Relaxed crystal structures

LiNiNbO4 (P4322), relaxed in r2SCAN+U:
{"group": "P4_322", "cell": {"a": 5.977, "c": 8.491}, "sites": [["Li", "4a", 0, 0.2389, 0], ["Ni", "4b", 0.5, 0.2447, 0], ["Nb", "4c", 0.2529, 0.2529, 0.625], ["O", "8d", 0.0032, 0.2563, 0.254], ["O", "8d", 0.2569, 0.4956, 0.0069]]}

LiNiNbO4 (P4122), relaxed in r2SCAN+U:
{"group": "P4_122", "cell": {"a": 6.052, "c": 8.435}, "sites": [["Li", "4c", 0.2535, 0.2535, 0.375], ["Ni", "4a", 0, 0.2464, 0], ["Nb", "4b", 0.5, 0.2202, 0], ["O", "8d", 0.0224, 0.2569, 0.7542], ["O", "8d", 0.2614, 0.4803, 0.9837]]}

LiNiNbO4 (P4122), relaxed in HSE06:
{"group": "P4_122", "cell": {"a": 6.04, "c": 8.434}, "sites": [["Li", "4c", 0.2522, 0.2522, 0.375], ["Ni", "4a", 0, 0.2486, 0], ["Nb", "4b", 0.5, 0.222, 0], ["O", "8d", 0.0248, 0.2583, 0.7541], ["O", "8d", 0.2623, 0.4808, 0.9827]]}
